Relaxed point defects in Au4Ti3O8 (R-3m)

Each is one defect in a periodic cell, named by the atoms that it adds and removes. Nearby atoms may have rearranged, and its site needn't be the most stable one. Unless it was free, the lattice is the bulk crystal's, which may come from another functional.

One O vacancy (Au24O47Ti18, charge +2), loosely relaxed in r2SCAN:
89
Lattice="3.0259 8.7349 -6.1186 9.0776 1.747 6.1186 9.0776 -1.747 -6.1186" pbc="T T T"
O 12.149 6.943 -10.164
Ti 11.93 5.14 -9.273
Ti 13.631 7.573 -8.88
O 9.114 3.264 -8.16
O 12.052 3.442 -8.169
O 10.709 6.197 -8.195
O 13.46 5.984 -8.078
O 7.492 6.257 -8.143
Au 10.578 6.102 -6.158
Au 9.087 -1.726 -6.102
Au 7.629 0.863 -6.12
Au 9.12 3.43 -6.125
Au 12.093 3.441 -6.102
Au 6.081 3.512 -6.109
Au 15.133 3.502 -6.121
Au 4.534 6.126 -6.114
Au 7.572 6.141 -6.105
Au 16.63 6.124 -6.135
Au 12.099 8.727 -6.14
Au 10.604 0.856 -6.016
Au 13.595 6.088 -6.049
O 7.461 0.818 -4.077
O 13.299 0.857 -4.087
O 6.063 3.498 -4.069
O 9.083 3.634 -4.096
O 15.123 3.705 -4.077
O 4.362 6.036 -4.068
O 7.698 6.04 -4.076
O 10.446 6.024 -4.106
O 19.735 5.976 -4.123
O 16.52 6.057 -4.071
O 9.049 8.725 -4.109
O 15.164 8.767 -4.066
O 12.054 8.878 -4.078
O 18.159 8.939 -4.116
O 5.894 9 -4.091
O 12.183 3.47 -4.043
O 13.768 6.15 -4.032
Ti 7.564 -0.887 -3.156
Ti 4.523 -0.771 -3.054
Ti 10.61 4.35 -3.149
Ti 4.538 4.384 -3.063
Ti 7.56 4.391 -3.064
Ti 16.649 4.374 -3.057
Ti 13.625 4.537 -3.144
Ti 9.082 6.971 -3.06
Ti 7.569 9.575 -3.129
Ti 13.602 9.593 -3.088
Ti 6.103 1.777 -3.002
Ti 15.257 7.047 -2.976
Ti 12.374 1.845 -2.757
O 1.385 2.604 -2.182
O 9.14 -0.182 -2.084
O 15.031 -0.147 -2.096
O 6.092 0.005 -2.052
O 10.776 2.631 -2.121
O 12.083 5.069 -2.066
O 9.108 5.227 -2.073
O 10.41 7.945 -2.061
O 7.644 7.97 -2.091
O 3.009 -0.132 -2.041
O 12.07 0 -2.044
O 4.702 2.714 -2.02
O 7.466 2.718 -2.041
O 16.801 2.679 -2.05
O 13.656 2.809 -1.957
O 6.071 5.084 -2.047
O 15.165 5.283 -2.032
O 13.792 7.967 -2.036
Au 10.584 2.579 -0.062
Au 6.047 0.01 -0.022
Au 12.109 0.002 0.008
Au 15.108 0.018 -0.045
Au 2.951 0.069 0
Au 7.533 2.619 -0.005
Au 4.456 2.655 0.01
Au 9.078 5.225 -0.036
Au 12.107 5.242 -0.033
Au 10.564 7.865 -0.034
Au 13.672 2.677 0.074
O 7.641 2.511 2.024
O 10.412 2.477 1.982
O 9.031 5.228 1.999
O 12.15 5.394 2.007
O 13.763 2.597 2.088
Ti 9.034 3.475 2.997
Ti 7.566 0.873 3.055
Ti 10.603 5.958 3.054
O 9.051 1.74 4.07

One O vacancy (Au24O47Ti18, charge +1, atomic moments summing to 0.8 μB), loosely relaxed in r2SCAN:
89
Lattice="3.0259 8.7349 -6.1186 9.0776 1.747 6.1186 9.0776 -1.747 -6.1186" pbc="T T T"
O 12.144 6.936 -10.161
Ti 11.928 5.136 -9.265
Ti 13.629 7.579 -8.912
O 9.102 3.275 -8.177
O 12.05 3.441 -8.178
O 10.71 6.191 -8.189
O 13.469 5.998 -8.089
O 7.484 6.251 -8.147
Au 10.58 6.097 -6.154
Au 9.11 -1.701 -6.106
Au 7.633 0.868 -6.116
Au 9.11 3.428 -6.132
Au 12.075 3.414 -6.107
Au 6.08 3.509 -6.115
Au 15.118 3.5 -6.125
Au 4.535 6.132 -6.121
Au 7.572 6.138 -6.106
Au 13.591 6.088 -6.06
Au 16.629 6.125 -6.138
Au 12.102 8.724 -6.145
Au 10.582 0.871 -5.837
O 7.456 0.814 -4.066
O 13.35 0.846 -4.075
O 6.065 3.5 -4.073
O 9.078 3.644 -4.091
O 15.11 3.707 -4.081
O 4.362 6.033 -4.075
O 7.702 6.045 -4.074
O 10.45 6.025 -4.104
O 19.736 5.982 -4.125
O 16.513 6.057 -4.079
O 9.058 8.725 -4.104
O 15.164 8.762 -4.077
O 12.059 8.878 -4.087
O 18.161 8.932 -4.114
O 5.932 8.967 -4.083
O 12.181 3.477 -4.04
O 13.758 6.146 -4.043
Ti 7.565 -0.886 -3.163
Ti 10.602 4.347 -3.155
Ti 4.533 4.379 -3.076
Ti 7.556 4.399 -3.069
Ti 16.644 4.369 -3.066
Ti 13.619 4.543 -3.132
Ti 7.565 9.582 -3.142
Ti 13.597 9.595 -3.102
Ti 4.521 -0.773 -3.05
Ti 6.104 1.776 -2.991
Ti 9.085 6.977 -3.045
Ti 15.248 7.053 -2.993
Ti 12.364 1.849 -2.788
O 1.374 2.616 -2.163
O 9.143 -0.183 -2.087
O 15.052 -0.156 -2.086
O 3.01 -0.133 -2.057
O 12.066 0.006 -2.06
O 10.772 2.636 -2.117
O 16.786 2.686 -2.057
O 6.064 5.085 -2.051
O 12.085 5.075 -2.062
O 9.107 5.232 -2.068
O 10.428 7.946 -2.06
O 7.66 7.966 -2.084
O 6.092 -0.003 -2.05
O 4.699 2.714 -2.031
O 7.465 2.724 -2.037
O 13.641 2.798 -1.962
O 15.158 5.287 -2.039
O 13.789 7.968 -2.043
Au 10.58 2.583 -0.061
Au 6.052 0.002 -0.019
Au 12.106 0.004 -0.006
Au 15.118 0.013 -0.041
Au 2.962 0.07 -0.011
Au 4.464 2.639 0.003
Au 7.536 2.621 0
Au 9.073 5.227 -0.034
Au 12.104 5.242 -0.031
Au 10.573 7.867 -0.035
Au 13.671 2.667 0.073
O 7.65 2.518 2.029
O 10.416 2.486 1.982
O 9.03 5.222 1.996
O 12.141 5.387 2.007
O 13.77 2.593 2.087
Ti 9.048 3.48 3.032
Ti 7.562 0.883 3.052
Ti 10.594 5.95 3.065
O 9.056 1.737 4.063

One Ti vacancy (Au24O48Ti17, charge -4), loosely relaxed in r2SCAN:
89
Lattice="3.0259 8.7349 -6.1186 9.0776 1.747 6.1186 9.0776 -1.747 -6.1186" pbc="T T T"
O 12.103 6.995 -10.222
Ti 12.13 5.247 -9.172
O 10.777 6.194 -8.169
O 13.535 6.228 -8.241
O 9.159 3.359 -8.136
O 12.121 3.499 -8.14
O 7.659 6.36 -7.984
Au 13.598 6.087 -6.225
Au 16.658 6.068 -6.205
Au 7.59 0.891 -6.143
Au 10.606 0.887 -6.119
Au 6.058 3.536 -6.125
Au 9.088 3.507 -6.097
Au 12.102 3.493 -6.09
Au 10.59 6.118 -6.121
Au 12.098 8.723 -6.143
Au 15.129 8.694 -6.115
Au 15.133 3.466 -6.04
Au 7.584 6.144 -6.015
Au 4.528 6.159 -6.033
O 13.524 5.868 -4.254
O 16.742 5.823 -4.246
O 6.047 8.94 -4.153
O 7.451 0.789 -4.093
O 10.717 0.826 -4.075
O 13.469 0.826 -4.075
O 6.059 3.511 -4.069
O 9.062 3.655 -4.053
O 10.405 6.037 -4.071
O 19.874 6.045 -4.078
O 9.06 8.731 -4.101
O 15.129 8.766 -4.115
O 12.023 8.868 -4.103
O 18.209 8.877 -4.109
O 12.077 3.48 -4.049
O 15.119 3.654 -4.015
O 4.468 6.011 -4.011
O 7.646 6.002 -3.999
Ti 7.538 -0.865 -3.069
Ti 10.58 -0.816 -3.136
Ti 5.988 1.695 -3.133
Ti 10.616 4.361 -3.055
Ti 13.676 4.585 -3.078
Ti 9.051 6.983 -3.069
Ti 13.654 9.422 -3.079
Ti 12.165 1.801 -2.989
Ti 7.576 4.312 -2.983
Ti 4.553 4.362 -3.008
Ti 16.605 4.55 -3.046
Ti 16.583 9.391 -3.039
O 3.036 -0.16 -2.107
O 9.093 -0.159 -2.069
O 15.087 -0.163 -2.068
O 6.078 0.016 -2.073
O 12.097 -0.015 -2.053
O 7.636 7.968 -2.11
O 1.425 2.709 -2.049
O 4.685 2.67 -2.047
O 7.438 2.669 -2.046
O 10.703 2.706 -2.03
O 13.452 2.688 -2.02
O 16.835 2.699 -2.049
O 6.057 5.038 -1.969
O 12.049 5.1 -2.013
O 9.079 5.235 -2.017
O 15.133 5.209 -2.006
O 10.384 7.932 -2.046
O 13.518 8.151 -1.876
Au 3.025 0.028 -0.082
Au 6.054 0.005 -0.033
Au 15.123 0 -0.028
Au 4.538 2.624 -0.002
Au 7.549 2.608 -0.002
Au 10.569 2.598 0.02
Au 13.617 2.625 -0.002
Au 9.095 5.231 0.027
Au 12.112 5.244 0.024
Au 10.591 7.863 -0.003
O 7.655 2.533 2.045
O 10.398 2.541 2.043
O 13.78 2.554 2.017
O 9.125 5.226 2.057
O 12.147 5.405 2.066
Ti 4.525 0.881 3.005
Ti 7.577 0.896 3.06
Ti 9.081 3.494 3.059
Ti 10.578 6.096 3.053
O 9.032 1.761 4.058
Au 9.062 1.755 6.09

One Ti vacancy (Au24O48Ti17, charge -3, atomic moments summing to 1 μB), loosely relaxed in r2SCAN:
89
Lattice="3.0259 8.7349 -6.1186 9.0776 1.747 6.1186 9.0776 -1.747 -6.1186" pbc="T T T"
O 12.099 6.998 -10.222
Ti 12.125 5.25 -9.169
O 10.775 6.195 -8.167
O 13.533 6.23 -8.241
O 9.161 3.36 -8.133
O 12.123 3.499 -8.14
O 7.661 6.362 -7.981
Au 13.593 6.082 -6.225
Au 16.661 6.059 -6.204
Au 7.589 0.889 -6.142
Au 10.607 0.881 -6.123
Au 6.057 3.532 -6.123
Au 9.09 3.502 -6.097
Au 12.102 3.49 -6.091
Au 10.59 6.118 -6.12
Au 15.129 8.695 -6.116
Au 15.134 3.476 -6.043
Au 7.589 6.148 -6.015
Au 4.522 6.17 -6.036
O 13.521 5.867 -4.258
O 16.748 5.817 -4.249
O 6.046 8.935 -4.157
O 7.449 0.79 -4.093
O 10.718 0.825 -4.082
O 13.469 0.822 -4.08
O 6.059 3.513 -4.066
O 9.063 3.652 -4.056
O 10.408 6.035 -4.074
O 19.875 6.045 -4.08
O 9.058 8.731 -4.1
O 15.127 8.769 -4.115
O 12.021 8.868 -4.107
O 18.207 8.878 -4.112
O 12.08 3.48 -4.05
O 15.119 3.654 -4.026
O 4.468 6.014 -4.015
O 7.649 6 -3.999
Ti 7.534 -0.862 -3.067
Ti 10.573 -0.812 -3.138
Ti 5.982 1.695 -3.134
Ti 10.621 4.358 -3.056
Ti 13.676 4.587 -3.079
Ti 9.057 6.981 -3.071
Ti 13.649 9.422 -3.083
Ti 12.172 1.801 -2.987
Ti 7.583 4.307 -2.982
Ti 4.553 4.368 -3.012
Ti 16.609 4.55 -3.041
Ti 16.583 9.39 -3.039
O 3.035 -0.16 -2.096
O 9.092 -0.157 -2.066
O 15.083 -0.164 -2.063
O 6.075 0.015 -2.071
O 12.097 -0.018 -2.054
O 7.636 7.964 -2.106
O 1.427 2.71 -2.048
O 4.686 2.674 -2.041
O 7.438 2.67 -2.04
O 10.707 2.706 -2.03
O 13.457 2.686 -2.017
O 16.836 2.701 -2.046
O 6.058 5.043 -1.964
O 12.051 5.1 -2.01
O 9.083 5.232 -2.018
O 15.134 5.206 -2.006
O 10.384 7.932 -2.044
O 13.511 8.157 -1.874
Au 3.023 0.02 -0.079
Au 6.055 0.007 -0.031
Au 9.071 -0.007 -0.024
Au 15.118 -0.004 -0.027
Au 18.133 0.011 -0.029
Au 4.538 2.624 -0.001
Au 7.549 2.614 0.001
Au 10.573 2.601 0.02
Au 13.617 2.624 -0.002
Au 9.102 5.229 0.026
Au 12.117 5.249 0.024
Au 10.59 7.864 -0.003
O 7.652 2.531 2.044
O 10.396 2.539 2.041
O 13.776 2.557 2.014
O 9.128 5.226 2.057
O 12.151 5.406 2.061
Ti 4.525 0.875 3.009
Ti 10.579 6.096 3.05
Ti 7.575 0.896 3.064
Ti 9.081 3.495 3.06
O 9.029 1.762 4.058

One Au vacancy (Au23O48Ti18, charge -1), relaxed in r2SCAN:
89
Lattice="3.0259 8.7349 -6.1186 9.0776 1.747 6.1186 9.0776 -1.747 -6.1186" pbc="T T T"
O 12.103 6.998 -10.255
Ti 12.089 5.295 -9.273
O 9.077 3.336 -8.173
O 12.102 3.514 -8.177
O 7.426 6.183 -8.183
O 10.731 6.191 -8.207
O 13.472 6.189 -8.206
Au 10.59 6.11 -6.159
Au 13.617 6.109 -6.157
Au 7.574 0.868 -6.111
Au 10.588 0.872 -6.107
Au 9.078 3.492 -6.124
Au 12.105 3.504 -6.13
Au 7.566 6.11 -6.135
Au 16.646 6.108 -6.138
Au 15.112 8.731 -6.121
O 7.419 0.816 -4.078
O 10.731 0.811 -4.072
O 13.471 0.803 -4.059
O 6.053 3.493 -4.077
O 12.1 3.485 -4.079
O 15.128 3.648 -4.077
O 9.077 3.653 -4.074
O 4.405 6.022 -4.102
O 7.704 6.03 -4.085
O 10.455 6.025 -4.1
O 13.757 6.024 -4.1
O 16.507 6.026 -4.089
O 19.797 6.021 -4.103
O 15.119 8.749 -4.08
O 9.09 8.757 -4.082
O 6.061 8.901 -4.092
O 12.108 8.912 -4.069
O 18.146 8.904 -4.092
Ti 7.612 -0.883 -3.156
Ti 10.552 -0.9 -3.151
Ti 4.54 -0.871 -3.06
Ti 4.532 4.391 -3.062
Ti 7.566 4.368 -3.058
Ti 10.592 4.369 -3.065
Ti 13.619 4.367 -3.071
Ti 16.655 4.35 -3.075
Ti 9.088 7.004 -3.111
Ti 15.133 6.995 -3.101
Ti 6.048 1.744 -3.016
Ti 12.094 1.734 -3.013
Ti 13.577 9.622 -2.983
O 9.075 -0.176 -2.061
O 6.056 5.089 -2.053
O 12.107 5.085 -2.056
O 15.131 5.243 -2.051
O 7.712 7.935 -2.067
O 10.452 7.926 -2.053
O 3.039 -0.168 -2.032
O 15.124 -0.163 -2.032
O 6.064 -0.012 -2.045
O 12.094 -0.019 -2.043
O 1.388 2.716 -2.023
O 4.677 2.712 -2.038
O 7.427 2.714 -2.025
O 10.727 2.714 -2.026
O 13.478 2.707 -2.04
O 16.778 2.716 -2.024
O 9.084 5.251 -2.048
O 13.763 7.922 -2.048
Au 3.015 -0.001 -0.003
Au 6.072 0.007 -0.005
Au 9.078 0 -0.006
Au 15.144 0.003 -0.002
Au 4.538 2.629 0.013
Au 7.568 2.629 0.034
Au 10.592 2.628 0.034
Au 13.617 2.627 0.011
Au 6.053 5.241 -0.006
Au 9.078 5.231 0.003
Au 12.106 5.245 -0.007
Au 15.131 5.241 -0.005
Au 10.597 7.865 -0.019
Au 13.61 7.869 -0.015
O 9.083 5.222 2.05
O 12.107 5.4 2.043
O 7.714 2.548 2.083
O 10.452 2.546 2.083
O 13.758 2.552 2.059
Ti 4.543 0.878 3.059
Ti 7.61 0.9 3.138
Ti 10.592 6.116 3.051
Ti 9.092 3.442 3.164
O 9.083 1.736 4.128

One interstitial O atom (Au24O49Ti18, charge -2), loosely relaxed in r2SCAN:
91
Lattice="3.0259 8.7349 -6.1186 9.0776 1.747 6.1186 9.0776 -1.747 -6.1186" pbc="T T T"
O 12.052 7.014 -10.15
Ti 10.472 7.806 -9.285
Ti 10.605 2.703 -9.208
Ti 12.093 5.282 -8.964
O 9.059 3.277 -8.154
O 12.143 3.49 -8.18
O 7.42 6.137 -8.162
O 10.668 6.246 -8.091
O 13.484 6.234 -8.122
Au 7.741 6.229 -6.174
Au 9.057 -1.723 -6.085
Au 7.59 0.814 -6.071
Au 10.611 0.866 -6.114
Au 9.063 3.487 -6.141
Au 12.12 3.459 -6.139
Au 13.643 6.108 -6.092
Au 16.64 6.093 -6.101
Au 6.023 8.686 -6.094
Au 15.119 8.698 -6.117
Au 18.111 8.731 -6.116
Au 10.671 6.125 -6.033
O 6.058 5.206 -4.489
O 4.045 6.262 -4.165
O 8.079 6.302 -4.159
O 10.715 0.804 -4.072
O 13.454 0.762 -4.095
O 6.05 3.065 -4.087
O 12.101 3.468 -4.085
O 15.132 3.611 -4.091
O 9.045 3.722 -4.121
O 13.76 6.005 -4.066
O 16.512 5.969 -4.067
O 15.103 8.692 -4.068
O 18.084 8.839 -4.067
O 6.006 8.864 -4.057
O 12.052 8.905 -4.07
O 7.399 0.74 -4.016
O 10.644 6.02 -3.982
O 19.637 6.051 -3.996
O 9.126 8.804 -4.036
Ti 4.678 4.5 -3.372
Ti 7.422 4.573 -3.368
Ti 7.498 9.554 -3.178
Ti 10.549 4.367 -3.097
Ti 13.592 4.401 -3.106
Ti 13.53 9.469 -3.084
Ti 10.478 -0.763 -3.035
Ti 12.146 1.758 -2.975
Ti 16.627 4.248 -3.039
Ti 15.244 6.953 -3.025
Ti 9.206 7.033 -2.875
Ti 6.147 1.802 -2.737
O 10.735 2.669 -2.052
O 6.053 5.094 -2.067
O 9.069 5.26 -2.062
O 13.742 7.865 -2.078
O 2.963 -0.202 -2.009
O 6.011 -0.056 -2.001
O 9.058 -0.129 -2.017
O 15.067 -0.096 -2.036
O 12.094 -0.015 -2.048
O 16.826 2.645 -2.021
O 1.433 2.689 -2.041
O 13.505 2.67 -2.049
O 4.683 2.762 -2.05
O 7.503 2.818 -2.023
O 12.124 5.017 -2.029
O 15.136 5.189 -2.045
O 7.75 7.963 -2.017
O 10.546 8.072 -1.985
Au 13.457 7.942 -0.071
Au 6.08 0.045 0.041
Au 9.064 0.014 0.013
Au 4.527 2.622 -0.025
Au 10.605 2.599 -0.002
Au 13.58 2.555 0.011
Au 7.604 2.673 0.013
Au 15.132 5.01 -0.012
Au 6.053 5.209 -0.031
Au 9.084 5.226 -0.019
Au 12.115 5.238 -0.018
Au 10.528 7.893 0.075
O 10.486 2.493 2.045
O 13.662 2.455 2.044
O 9.107 5.218 2.039
O 12.123 5.468 1.999
O 7.732 2.591 2.055
Ti 7.482 1.049 3.126
Ti 13.515 0.986 3.07
Ti 9.24 3.495 3.077
O 9.098 1.763 4.091

One interstitial Ti atom (Au24O48Ti19, charge +4), relaxed in r2SCAN:
91
Lattice="3.0259 8.7349 -6.1186 9.0776 1.747 6.1186 9.0776 -1.747 -6.1186" pbc="T T T"
Au 12.102 6.987 -12.232
O 12.1 6.999 -10.18
Ti 11.955 5.243 -9.189
Ti 10.533 2.603 -9.12
Ti 7.548 7.837 -9.113
O 9.091 3.352 -8.181
O 12.102 3.494 -8.192
O 13.634 6.102 -8.207
O 7.444 6.188 -8.168
O 10.758 6.195 -8.145
Au 7.588 0.887 -6.124
Au 10.607 0.861 -6.147
Au 9.076 3.512 -6.146
Au 12.101 3.493 -6.138
Au 15.125 3.495 -6.118
Au 7.561 6.119 -6.129
Au 10.59 6.121 -6.121
Au 13.622 6.11 -6.116
Au 16.632 6.104 -6.092
Au 12.107 8.72 -6.098
Au 15.134 8.733 -6.12
Au 18.155 8.729 -6.087
O 7.449 0.808 -4.067
O 10.741 0.765 -4.109
O 13.475 0.767 -4.085
O 6.051 3.495 -4.069
O 12.093 3.482 -4.088
O 15.123 3.632 -4.075
O 9.049 3.679 -4.112
O 10.422 6.039 -4.096
O 13.735 6.041 -4.076
O 16.505 6.035 -4.057
O 4.553 6.134 -4.052
O 19.834 6.053 -4.101
O 9.077 8.738 -4.052
O 15.145 8.746 -4.075
O 12.09 8.88 -4.063
O 18.172 8.898 -4.057
O 7.548 6.13 -4.038
O 6.056 8.722 -4.033
Ti 7.521 -0.859 -3.109
Ti 10.515 -0.733 -3.067
Ti 6.021 1.705 -3.14
Ti 4.455 4.242 -3.081
Ti 7.639 4.229 -3.055
Ti 13.632 4.389 -3.13
Ti 16.62 4.357 -3.075
Ti 6.052 6.99 -3.068
Ti 15.126 6.989 -3.064
Ti 13.701 -0.744 -3.039
Ti 12.13 1.794 -2.986
Ti 10.636 4.358 -3.017
Ti 9.225 6.991 -3.049
O 3.032 -0.136 -2.05
O 12.103 0.003 -2.055
O 1.404 2.705 -2.069
O 10.703 2.689 -2.058
O 12.086 5.079 -2.067
O 9.08 5.233 -2.063
O 15.113 5.231 -2.052
O 6.047 5.259 -2.093
O 7.549 7.845 -2.073
O 13.752 7.944 -2.068
O 9.105 -0.181 -2.013
O 15.11 -0.19 -1.998
O 6.06 0.014 -2.039
O 4.679 2.73 -2.037
O 7.412 2.731 -2.015
O 13.468 2.697 -2.045
O 16.803 2.712 -2.042
O 10.425 7.929 -2.023
Au 3.03 0.002 -0.007
Au 6.053 0.011 0.012
Au 4.536 2.627 -0.002
Au 7.544 2.634 0.021
Au 10.568 2.605 -0.001
Au 13.616 2.623 -0.003
Au 9.077 5.24 -0.012
Au 15.124 5.242 -0.005
Au 12.102 5.251 -0.038
Au 10.59 7.865 -0.003
Au 13.629 7.872 -0.033
O 10.428 2.533 2.036
O 13.763 2.546 2.039
O 9.079 5.244 2.032
O 12.124 5.436 1.993
O 7.672 2.541 2.061
Ti 7.62 0.894 2.989
Ti 10.614 0.889 3.069
Ti 9.077 3.496 3.057
O 9.076 1.747 4.078

One interstitial Au atom (Au25O48Ti18, charge +3), loosely relaxed in r2SCAN:
91
Lattice="3.0259 8.7349 -6.1186 9.0776 1.747 6.1186 9.0776 -1.747 -6.1186" pbc="T T T"
O 12.094 7.003 -10.201
Ti 11.89 5.189 -9.338
Ti 10.462 2.607 -9.076
Ti 7.591 7.807 -9.083
O 12.041 3.471 -8.226
O 13.539 6.092 -8.246
O 10.774 6.179 -8.153
O 9.004 3.326 -8.14
O 7.441 6.172 -8.131
Au 12.077 3.487 -6.176
Au 15.091 3.505 -6.154
Au 13.631 6.1 -6.163
Au 7.578 0.883 -6.098
Au 10.6 0.856 -6.131
Au 9.034 3.5 -6.121
Au 7.554 6.133 -6.08
Au 10.589 6.121 -6.121
Au 6.086 8.723 -6.089
Au 9.103 8.748 -6.066
Au 12.152 8.728 -6.123
Au 15.164 8.734 -6.112
Au 16.723 6.161 -6.017
O 4.148 5.893 -4.22
O 10.754 0.764 -4.108
O 13.501 0.772 -4.077
O 6.024 3.476 -4.081
O 12.087 3.489 -4.118
O 15.088 3.635 -4.1
O 9.018 3.678 -4.102
O 19.624 6.007 -4.082
O 10.408 6.055 -4.089
O 13.74 6.059 -4.112
O 15.197 8.751 -4.069
O 12.179 8.906 -4.105
O 7.448 0.807 -4.036
O 16.487 6.009 -4.02
O 7.643 6.142 -3.999
O 6.128 8.798 -4
O 9.139 8.762 -4.016
O 18.195 8.895 -4.038
Ti 4.34 4.192 -3.211
Ti 13.593 4.419 -3.161
Ti 7.542 -0.864 -3.052
Ti 10.544 -0.747 -3.087
Ti 6.002 1.703 -3.12
Ti 10.615 4.366 -3.075
Au 6.052 6.987 -3.063
Ti 15.126 6.989 -3.062
Ti 12.146 1.795 -3
Ti 7.611 4.245 -3.039
Ti 16.561 4.31 -3.047
Ti 13.816 -0.69 -2.918
Ti 9.288 7.044 -2.901
O 10.704 2.691 -2.089
O 13.464 2.722 -2.054
O 12.063 5.084 -2.088
O 5.974 5.183 -2.123
O 15.062 5.228 -2.055
O 13.77 7.971 -2.105
O 9.136 -0.18 -2.024
O 3.069 -0.138 -2.024
O 15.282 -0.052 -2.013
O 6.069 0.007 -2.006
O 12.131 0.022 -2.043
O 1.357 2.688 -2.037
O 4.651 2.728 -2.048
O 7.399 2.734 -2.019
O 16.767 2.678 -2.03
O 9.088 5.23 -2.042
O 10.636 7.972 -2.044
O 7.955 8.088 -1.906
Au 13.539 7.812 -0.108
Au 0.04 0 -0.015
Au 15.191 0.048 0.034
Au 4.536 2.624 -0.003
Au 7.551 2.635 0.004
Au 10.575 2.61 -0.028
Au 13.615 2.624 -0.003
Au 9.039 5.236 0.008
Au 12.03 5.196 -0.043
Au 15.09 5.244 -0.01
Au 10.591 7.865 -0.004
O 13.768 2.523 2.048
O 7.718 2.554 2.028
O 10.464 2.568 2.023
O 11.95 5.297 2.005
O 9.021 5.236 2.053
Ti 7.696 0.887 2.949
Ti 10.676 0.939 3.042
Ti 9.074 3.495 3.056
O 9.133 1.754 4.059

One interstitial Au atom (Au25O48Ti18, charge +1), loosely relaxed in r2SCAN:
91
Lattice="3.0259 8.7349 -6.1186 9.0776 1.747 6.1186 9.0776 -1.747 -6.1186" pbc="T T T"
O 12.045 7.007 -10.191
Ti 7.604 7.745 -9.149
Ti 11.908 5.288 -9.031
O 7.441 6.086 -8.296
O 12.076 3.491 -8.16
O 13.441 6.163 -8.219
O 9.059 3.299 -8.134
O 10.647 6.307 -8.107
Au 7.83 6.044 -6.312
Au 13.629 6.057 -6.18
Au 16.626 6.063 -6.177
Au 15.141 8.7 -6.162
Au 9.076 -1.745 -6.116
Au 10.601 0.858 -6.127
Au 9.088 3.434 -6.094
Au 6.056 3.534 -6.128
Au 12.101 3.467 -6.121
Au 10.688 6.145 -6.046
O 4.048 6.114 -4.201
O 8.017 6.102 -4.196
Au 6.033 6.459 -4.179
O 10.721 0.781 -4.091
O 13.493 0.773 -4.087
O 7.389 0.866 -4.073
O 6.048 3.437 -4.074
O 12.124 3.445 -4.081
O 9.079 3.622 -4.06
O 13.735 5.925 -4.14
O 16.496 5.956 -4.139
O 9.142 8.735 -4.07
O 15.153 8.73 -4.135
O 6.064 8.937 -4.108
O 12.099 8.917 -4.113
O 18.188 8.935 -4.099
O 15.136 3.59 -4.045
O 10.581 6.026 -4.002
O 19.658 6.058 -3.999
Ti 15.05 6.952 -3.21
Ti 10.581 -0.876 -3.116
Ti 7.587 -0.752 -3.102
Ti 5.895 1.714 -3.111
Ti 10.635 4.336 -3.094
Ti 4.506 4.356 -3.104
Ti 16.627 4.371 -3.071
Ti 19.623 4.381 -3.073
Ti 12.1 1.712 -3.042
Ti 7.607 4.217 -2.965
Ti 13.642 4.298 -3.028
Ti 9.236 6.995 -2.931
O 13.736 7.884 -2.209
O 3.042 -0.22 -2.074
O 9.104 -0.134 -2.068
O 12.107 -0.042 -2.069
O 4.618 2.749 -2.065
O 10.738 2.663 -2.057
O 15.118 5.25 -2.062
O 7.732 7.903 -2.098
O 15.135 -0.159 -2.048
O 6.025 0.011 -2.048
O 13.49 2.632 -2.046
O 1.397 2.696 -2.046
O 7.416 2.664 -2.021
O 16.786 2.679 -2.035
O 6.063 5.034 -2.012
O 12.129 5.012 -2.028
O 9.113 5.194 -2.032
O 10.522 8.002 -1.995
Au 13.343 7.805 -0.231
Au 3.036 0.013 -0.054
Au 6.062 0.01 0.004
Au 9.098 0.016 -0.033
Au 15.134 0.016 -0.015
Au 4.536 2.623 -0.011
Au 7.565 2.616 0.024
Au 10.592 2.6 -0.016
Au 13.606 2.593 -0.007
Au 16.627 2.632 -0.001
Au 6.058 5.187 0.029
Au 9.091 5.212 0.01
Au 12.09 5.184 0.004
Au 10.491 7.895 0.069
O 13.706 2.522 2.035
O 10.458 2.553 2.027
O 9.073 5.228 2.048
O 12.091 5.408 2.034
O 7.711 2.569 2.062
Ti 4.606 0.894 3.046
Ti 7.604 0.92 2.998
Ti 10.625 0.913 2.983
Ti 9.093 3.511 3.134
O 9.121 1.74 4.07
